Relaxed structures: amorphous Hf57La43 oxynitride with 39% N

A learned potential made each cell by melting and quenching, and DFT then relaxed it at 0 K.

A cell of the glass, with its volume free (Hf23La17N23O37), relaxed in r2SCAN+rVV10:
100
Lattice="11.3888 0 0 0 11.3888 0 0 0 11.3888" pbc="T T T"
O 8.751 7.091 0.05
O 7.234 1.64 0.181
Hf 1.906 8.588 0.222
N 6.468 10.166 0.22
O 3.183 1.218 0.282
N 3.572 9.99 0.402
La 4.216 5.883 0.733
La 10.639 5.889 0.975
Hf 10.515 9.755 0.987
Hf 8.733 2.785 1.238
O 10.751 2.94 1.309
O 4.503 3.312 1.34
O 6.458 5.734 1.33
La 5.32 0.81 1.382
O 5.107 7.954 1.362
La 1.118 1.318 1.485
O 8.838 10.654 1.455
La 7.441 8.601 1.919
O 10.104 8.119 1.992
N 2.139 8.338 2.276
Hf 3.952 9.313 2.269
N 8.571 4.323 2.598
N 11.282 10.813 2.565
O 8.202 1.454 2.883
O 3.696 5.43 2.907
O 0.087 5.912 2.974
Hf 3.928 3.416 3.222
Hf 6.882 5.224 3.201
O 2.946 10.989 3.196
N 2.013 2.691 3.272
O 5.547 9.945 3.372
Hf 9.468 0.067 3.603
O 4.969 1.504 3.578
Hf 1.269 9.842 3.711
La 10.607 3.811 3.801
N 7.36 6.997 3.94
La 1.943 6.503 4.195
O 8.733 9.66 4.249
N 10.864 1.497 4.439
O 5.624 4.047 4.416
La 9.857 7.543 4.36
Hf 1.495 1.61 4.916
N 0.551 8.384 4.889
Hf 4.245 11.175 4.946
La 6.901 1.974 4.98
La 5.981 8.46 5.329
O 1.111 10.968 5.422
O 8.903 3.274 5.528
O 8.711 0.585 5.565
O 2.673 4.761 5.638
N 11.05 5.404 5.663
N 3.547 9.281 5.652
N 3.319 1.243 6.05
N 5.967 10.965 6.112
Hf 10.121 1.823 6.432
N 0.773 2.6 6.691
Hf 0.654 9.302 6.745
La 4.561 4.139 6.858
Hf 1.069 4.656 6.877
La 9.062 5.063 6.944
O 6.625 5.135 7.084
La 8.365 10.335 7.111
O 10.201 8.748 7.231
O 6.023 2.304 7.289
O 4.69 7.204 7.31
O 7.397 8.103 7.263
O 10.395 0.209 7.698
Hf 3.407 8.749 7.652
Hf 2.093 1.18 7.759
N 1.61 7.693 7.776
Hf 5.383 0.369 7.941
O 9.467 3.012 8.099
Hf 6.393 6.735 8.259
N 1.681 10.599 8.288
O 2.688 4.741 8.419
O 11.313 5.392 8.598
N 7.208 0.257 8.921
N 3.774 1.407 8.939
O 8.245 6.048 8.997
N 4.447 10.031 9.01
La 7.362 2.757 9.248
La 9.909 7.666 9.29
Hf 1.761 6.319 9.421
Hf 11.177 11.374 9.6
N 1.139 1.574 9.755
La 10.954 3.352 9.996
O 5.797 4.563 9.985
O 6.146 7.288 10.197
Hf 2.845 11.2 10.171
O 9.603 9.885 10.262
La 3.358 3.197 10.398
N 3.179 7.466 10.439
O 9.806 1.136 10.639
Hf 5.073 8.981 10.698
O 0.361 7.403 10.803
Hf 7.996 11.231 10.793
Hf 7.452 5.632 10.941
N 8.745 4.063 10.991
O 1.577 4.787 10.96
N 0.871 10.36 11.137

A cell of the glass, with its volume free (Hf23La18N24O37), relaxed in r2SCAN+rVV10:
102
Lattice="11.6998 0 0 0 11.6998 0 0 0 11.6998" pbc="T T T"
O 9.376 2.622 0.029
O 5.52 2.141 0.121
O 7.727 5.91 0.125
N 11.336 0.78 0.324
N 3.524 8.267 0.313
N 3.614 5.332 0.366
Hf 1.446 11.421 0.43
O 0.411 4.237 0.539
Hf 11.594 8.502 0.501
La 3.583 3.001 0.694
O 10.498 6.662 0.656
N 9.706 9.285 0.854
N 6.721 8.595 1.02
Hf 4.796 9.665 1.044
Hf 8.538 7.485 1.167
O 8.227 11.594 1.314
La 7.242 1.982 1.533
Hf 11.121 2.569 1.459
O 3.317 11.275 1.48
Hf 2.94 6.615 1.798
Hf 10.17 11.18 1.824
N 0.411 10.345 1.864
Hf 11.649 5.561 2.134
N 0.958 7.584 2.132
N 10.049 4.202 2.188
O 1.148 2.253 2.614
O 10.143 1.361 2.839
N 4.418 2.946 2.928
N 1.892 5.086 2.871
N 8.696 7.404 3.145
O 5.107 9.731 3.08
La 7.451 9.573 3.28
O 4.175 6.842 3.355
O 6.523 0.427 3.49
Hf 0.89 9.271 3.479
La 4.236 0.205 3.619
O 7.516 3.375 3.619
Hf 2.644 3.337 3.711
O 9.707 10.569 3.849
Hf 9.295 4.197 4.079
La 5.57 4.738 4.12
O 2.698 9.501 4.099
O 11.125 5.598 4.165
La 0.185 1.315 4.595
Hf 9.833 7.09 4.734
Hf 4.366 8.476 4.655
La 8.301 1.028 4.828
O 6.335 7.947 4.848
O 2.617 1.51 4.894
O 11.543 8.249 4.91
O 0.497 10.817 5.056
O 10.09 2.791 5.223
La 1.626 6.221 5.162
N 3.292 4.281 5.466
N 8.757 5.544 5.618
Hf 10.484 9.966 5.923
O 4.572 10.135 5.978
O 3.434 7.483 6.13
Hf 7.276 6.992 6.282
N 9.089 8.315 6.328
O 6.049 5.332 6.351
O 7.498 2.059 6.601
O 0.807 2.397 6.706
Hf 2.768 2.636 6.74
N 9.021 11.173 6.751
La 2.177 10.643 6.994
O 0.491 5.758 7.127
La 10.782 3.854 7.357
N 11.698 9.637 7.624
La 4.074 5.667 7.677
Hf 5.229 9.563 7.804
N 3.014 0.948 7.948
N 6.599 8.032 7.897
Hf 8.235 9.468 7.926
La 7.305 3.977 8.085
Hf 7.992 0.82 8.209
La 10.878 7.301 8.34
N 6.636 10.85 8.518
N 2.694 3.682 8.594
O 9.242 2.525 8.706
O 9.524 5.383 8.807
N 3.538 9.721 8.893
O 0.136 0.577 9.058
O 6.557 1.983 9.082
Hf 1.663 1.886 9.231
O 5.746 5.149 9.24
N 9.469 8.93 9.425
Hf 11.013 10.413 9.389
O 3.238 6.78 9.519
O 0.034 3.206 9.665
N 9.244 11.687 9.725
La 4.851 0.69 9.801
Hf 10.333 1.599 10.218
Hf 2.526 8.544 10.226
La 1.688 5.134 10.314
O 0.676 7.327 10.409
N 0.888 9.92 10.82
O 2.473 1.285 10.957
La 5.465 6.486 11.028
La 9.614 4.84 11.085
La 7.818 10.254 11.107
O 5.557 10.855 11.394

A cell of the glass, with its volume free (Hf23La18N24O37), relaxed in r2SCAN+rVV10:
102
Lattice="11.5406 0 0 0 11.5406 0 0 0 11.5406" pbc="T T T"
Hf 3.448 6.845 0.008
N 3.025 0.056 0.216
La 7.037 9.253 0.205
N 5.455 7.592 0.29
O 0.12 3.155 0.353
O 10.533 7.968 0.482
O 2.992 3.1 0.605
La 9.056 3.78 0.954
N 0.01 11.013 1.082
La 5.213 3.8 1.245
N 7.061 5.387 1.234
Hf 0.567 8.941 1.338
La 4.083 9.779 1.263
O 6.004 1.574 1.387
La 1.564 1.333 1.701
La 0.995 4.967 1.82
N 3.771 6.228 1.882
O 7.23 8.455 2.357
Hf 6.002 6.672 2.545
O 0.941 7.232 2.491
O 9.298 2.339 2.66
N 10.284 4.975 2.691
N 2.563 9.44 2.931
La 9.523 7.262 3.097
O 10.875 9.305 3.052
La 9.913 11.538 3.062
Hf 5.997 0.936 3.263
O 3.828 1.439 3.313
N 5.193 10.653 3.264
O 0.769 2.86 3.434
Hf 2.874 7.38 3.365
O 5.529 4.697 3.522
O 7.73 0.093 3.961
N 1.334 0.155 3.952
Hf 10.286 3.449 4.075
O 2.31 5.367 4.067
O 7.431 6.637 4.104
O 4.784 7.555 4.14
Hf 3.343 11.071 4.116
La 3.724 3.531 4.384
La 6.687 9.289 4.692
O 10.33 1.365 4.906
O 5.897 2.075 5.011
La 0.682 9.539 4.958
O 9.043 9.053 5.104
Hf 0.812 1.557 5.289
O 2.08 7.654 5.263
O 10.739 6.797 5.378
La 7.001 4.953 5.536
Hf 0.942 5.842 5.467
N 8.895 3.749 5.609
La 8.184 1.441 6.042
N 0.433 3.826 5.955
O 3.759 10.613 6.025
O 2.66 2.115 6.091
La 4.018 6.753 6.552
O 0.552 0.139 6.681
Hf 9.704 8.065 6.676
O 4.363 4.266 6.752
O 5.808 8.292 6.816
La 4.746 1.386 7.001
O 8.318 6.546 7.025
O 11.379 9.14 7.067
N 6.33 11.168 7.131
Hf 2.057 3.753 7.343
N 1.904 5.799 7.258
La 10.13 4.775 7.607
Hf 4.665 9.807 7.802
O 6.734 2.721 7.904
O 3.331 8.313 8.134
Hf 10.96 10.937 8.095
N 9.179 0.558 8.218
N 8.752 9.068 8.211
Hf 7.151 7.675 8.352
O 6.062 5.942 8.495
O 10.581 6.95 8.663
Hf 7.624 10.784 8.651
Hf 5.409 4.086 8.894
O 3.784 2.81 8.997
N 1.038 3.61 9.035
O 3.606 11.122 9.038
La 1.298 7.445 9.074
O 6.096 9.328 9.265
N 9.513 3.59 9.456
Hf 7.992 2.246 9.597
N 0.372 0.596 9.725
N 11.477 9.611 9.788
O 6.837 0.469 10.108
Hf 11.196 2.563 10.064
Hf 9.813 8.237 10.088
N 7.91 7.335 10.31
Hf 1.977 10.683 10.294
N 6.58 3.491 10.529
Hf 2.535 4.114 10.473
N 4.375 5.189 10.495
La 4.742 1.197 10.713
O 8.872 10.041 10.732
Hf 6.468 6.044 10.943
Hf 10.467 11.267 10.992
O 9.416 1.486 11.116
N 1.698 5.814 11.082
N 2.3 8.79 11.378

A cell of the glass, with its volume free (Hf23La17N23O37), relaxed in r2SCAN+rVV10:
100
Lattice="11.4829 0 0 0 11.4829 0 0 0 11.4829" pbc="T T T"
La 6.856 9.401 0.015
Hf 3.501 9.969 0.084
La 0.896 4.619 0.232
N 5.839 6.981 0.192
O 3.16 7.959 0.178
Hf 7.237 5.552 0.276
Hf 10.064 7.08 0.281
La 8.376 2.422 0.471
N 0.618 7.133 0.723
La 1.196 0.967 0.846
N 2.499 2.895 1.128
O 10.8 2.525 1.354
O 10.379 5.211 1.363
O 6.063 1.591 1.55
O 4.939 9.445 1.582
O 8.409 6.957 1.712
Hf 4.416 7.14 1.729
La 9.745 10.363 1.683
Hf 1.244 8.669 1.921
N 2.519 10.653 1.853
N 7.567 4.355 1.957
O 3.467 5.392 2.28
O 7.575 10.11 2.376
O 8.724 1.065 2.492
Hf 9.098 5.335 2.805
N 11.401 0.191 2.981
Hf 6.807 0.472 2.97
Hf 2.538 3.505 3.045
N 11.067 8.666 3.026
O 5.726 6.701 3.149
N 2.984 8.141 3.119
Hf 10.348 1.932 3.187
Hf 3.728 10.085 3.27
La 5.807 4.013 3.603
O 1.114 5.069 3.656
O 4.04 2.514 3.788
La 7.291 8.175 3.787
O 9.501 3.674 4.074
O 1.198 2.342 4.158
Hf 2.579 6.329 4.162
O 5.51 10.848 4.18
N 6.99 1.706 4.606
O 8.992 6.446 4.641
Hf 0.763 0.297 4.732
O 2.563 10.81 4.816
N 3.719 4.955 5.102
La 10.946 8.029 5.349
N 10.325 1.501 5.481
La 11.386 4.159 5.519
O 1.705 7.429 5.586
O 6.791 4.341 5.72
Hf 8.465 2.683 5.79
N 8.028 10.069 5.798
Hf 6.427 0.239 6.007
N 6.484 7.344 5.954
O 11.39 10.351 5.969
La 3.414 2.478 6.295
Hf 8.01 5.963 6.517
Hf 9.571 11.262 6.536
Hf 5.036 5.602 6.6
La 3.119 9.147 6.666
O 11.315 6.014 6.983
O 5.17 1.274 7.145
O 1.279 3.18 7.09
N 8.017 1.154 7.178
N 9.156 4.228 7.202
Hf 7.142 8.844 7.158
O 5.455 10.113 7.19
O 3.897 7.018 7.423
N 8.837 7.553 7.697
N 4.251 4.095 7.805
O 2.89 11.346 7.759
La 1.983 5.365 7.927
O 6.574 5.662 8.098
La 6.555 3.296 8.489
N 10.015 10.864 8.53
La 10.854 2.487 8.606
O 1.948 8.682 8.611
Hf 10.135 5.791 8.707
Hf 4.678 11.296 8.879
La 1.051 10.892 9.026
O 7.553 9.724 9.097
Hf 9.498 8.942 9.239
Hf 8.053 0.386 9.376
N 11.453 4.497 9.518
N 6.095 1.03 9.743
O 8.747 2.274 9.685
La 4.598 7.104 9.691
N 10.925 7.466 9.709
N 4.818 9.531 9.988
O 2.423 6.025 10.076
O 0.504 1.288 10.169
Hf 1.36 7.76 10.377
O 8.836 5.815 10.535
O 3.37 0.334 10.575
O 6.373 3.932 10.859
O 1.308 9.747 11.196
O 8.391 0.096 11.333
N 9.225 8.899 11.295
La 4.619 2.289 11.405

A cell of the glass, with its volume free (Hf22La17N23O35), relaxed in r2SCAN+rVV10:
97
Lattice="11.3506 0 0 0 11.3506 0 0 0 11.3506" pbc="T T T"
N 8.58 8.416 0.1
O 7.752 0.154 0.21
O 7.011 5.773 0.231
O 5.14 8.952 0.154
N 7.761 2.891 0.256
O 1.502 3.586 0.34
N 4.156 6.096 0.828
O 1.053 6.3 0.934
O 9.465 5.679 0.955
O 2.055 0.891 1.095
La 3.772 10.597 1.119
Hf 8.998 1.583 1.344
La 10.749 7.926 1.268
N 5.205 0.974 1.522
La 3.618 3.021 1.51
La 6.285 7.692 1.622
O 10.964 2.144 1.671
Hf 7.653 4.458 1.681
N 10.073 10.505 1.78
O 2.497 8.468 1.907
Hf 2.632 6.295 2.13
La 11.112 4.444 2.238
O 6.093 3.539 2.632
O 9.012 3.41 2.72
N 2.226 4.408 2.796
La 0.56 0.361 2.906
N 8.009 0.893 3.065
O 7.153 5.982 3.214
O 4.855 8.967 3.297
Hf 6.048 1.557 3.381
Hf 8.868 10.449 3.36
O 7.623 8.834 3.509
O 10.205 7.177 3.706
O 4.051 2.422 3.903
Hf 2.924 8.669 4.011
N 2.039 6.857 4.345
N 1.812 10.3 4.315
Hf 8.296 7.016 4.455
Hf 1.949 3.849 4.668
N 10.221 10.974 4.807
O 5.663 11.34 4.785
N 0.037 4.605 4.866
O 1.325 1.914 4.959
La 9.036 2.217 5.049
La 5.588 4.386 5.026
La 3.336 0.652 5.246
Hf 0.224 6.602 5.174
Hf 5.777 9.29 5.175
N 6.634 2.476 5.366
N 8.551 5.593 5.924
N 3.973 8.643 5.853
O 3.321 4.461 5.952
N 7.246 8.065 6.019
Hf 0.506 10.286 5.994
O 11.048 8.452 6.274
O 8.153 0.737 6.844
Hf 6.19 1.04 6.923
La 8.881 9.899 7.02
N 9.991 2.84 7.11
La 3.293 6.454 7.136
N 2.231 11.01 7.107
Hf 9.942 4.809 7.195
O 5.703 10.333 7.162
O 4.197 1.706 7.256
O 5.671 5.552 7.348
N 0.379 5.991 7.421
La 0.809 2.074 7.459
Hf 7.419 6.576 7.48
Hf 3.641 9.618 7.734
N 11.025 11.145 7.796
O 9.143 7.832 8.243
Hf 11.222 7.739 8.322
N 1.79 8.601 8.482
O 8.686 5.194 8.745
O 4.508 8.023 8.74
La 8.933 1.729 8.963
N 6.27 1.224 9.057
Hf 1.185 10.63 9.091
Hf 3.923 1.288 9.194
O 8.525 10.526 9.205
O 3.112 5.696 9.364
O 6.891 7.1 9.416
N 1.826 1.27 9.503
O 11.168 3.131 9.61
La 6.332 9.534 9.61
N 3.84 10.644 9.68
La 5.334 5.16 10
La 0.944 5.077 10.077
O 10.77 6.879 10.157
Hf 8.656 6.613 10.452
O 0.013 9.683 10.539
O 4.567 2.754 10.585
La 3.137 7.861 10.592
O 10.153 0.962 10.902
Hf 9.415 10.289 11.003
Hf 0.666 1.908 11.091
Hf 6.32 1.554 11.154

A cell of the glass, with its volume free (Hf23La17N23O37), relaxed in r2SCAN+rVV10:
100
Lattice="11.4102 0 0 0 11.4102 0 0 0 11.4102" pbc="T T T"
O 1.343 2.306 0.01
O 10.74 7.081 0.166
N 10.816 10.324 0.246
O 1.412 5.155 0.377
Hf 1.324 7.155 0.631
Hf 6.793 5.231 0.687
N 4.175 1.862 0.791
La 3.587 4.251 0.835
O 2.079 9.112 0.941
O 8.351 9.027 0.98
La 5.34 11.157 1.039
Hf 8.983 7.082 1.113
Hf 9.064 10.998 1.105
Hf 4.866 7.798 1.188
N 9.546 1.717 1.303
La 11.073 3.837 1.356
Hf 2.362 1.251 1.573
N 8.674 4.939 1.795
O 3.22 6.705 1.884
N 6.642 7.014 1.924
Hf 0.363 9.786 2.02
O 5.645 4.295 2.174
La 7.165 2.417 2.407
O 5.272 9.335 2.403
O 2.057 2.972 2.525
N 0.557 7.713 2.601
O 7.283 0.028 2.735
O 1.101 0.092 2.782
O 9.928 10.483 2.864
O 9.247 7.272 3.148
O 3.572 0.456 3.179
La 7.488 8.998 3.225
O 10.785 4.079 3.712
La 10.509 1.346 3.824
Hf 9.05 5.05 3.814
Hf 2.268 7.061 3.755
La 5.529 6.082 3.997
O 8.492 2.953 4.282
O 5.931 2.163 4.395
La 3.56 2.663 4.368
O 3.333 5.364 4.463
Hf 10.783 7.853 4.46
N 3.331 8.543 4.533
O 0.634 9.569 4.528
Hf 2.654 10.521 4.476
O 7.302 5.146 4.915
O 0.889 6.653 5.107
O 6.31 8.129 5.121
La 6.512 0.062 5.214
O 9.667 6.335 5.397
O 9.594 9.163 5.572
Hf 6.936 3.305 5.826
N 4.384 10.812 5.837
N 1.974 3.295 5.951
N 10.423 0.799 6.097
N 1.743 11.382 6.119
Hf 4.634 8.694 6.228
La 11.244 4.985 6.442
Hf 11.282 10.267 6.439
N 5.054 3.901 6.507
Hf 3.273 4.99 6.532
N 7.213 1.43 6.868
Hf 0.987 1.808 6.893
La 8.148 7.623 6.9
N 3.961 6.932 7.096
O 0.337 8.3 7.223
Hf 9.266 1.923 7.482
O 8.204 3.795 7.558
Hf 3.377 11.299 7.599
O 6.137 8.994 7.656
N 1.71 5.515 7.837
N 11.013 3.012 7.874
Hf 2.035 7.566 7.963
N 3.226 9.41 8.279
O 7.03 6.019 8.374
O 9.907 6.244 8.429
O 11.338 10.527 8.455
N 2.011 1.369 8.607
La 5.75 3.105 8.714
O 8.604 9.134 8.656
N 4.798 0.752 9.032
La 7.118 10.87 9.006
La 5.336 7.285 9.186
N 9.042 1.085 9.291
Hf 8.589 5.069 9.278
La 1.083 4.115 9.541
La 10.556 8.491 9.527
O 3.627 3.613 9.871
N 1.781 7.728 10.04
La 0.053 0.657 10.081
Hf 3.354 1.601 10.165
Hf 2.902 9.486 10.409
O 9.978 3.793 10.495
N 7.133 3.672 10.649
O 8.064 6.372 10.837
Hf 8.614 2.264 10.879
N 4.822 9.057 10.968
O 2.506 11.353 11.167
O 5.063 6.051 11.274
O 7.404 0.435 11.381
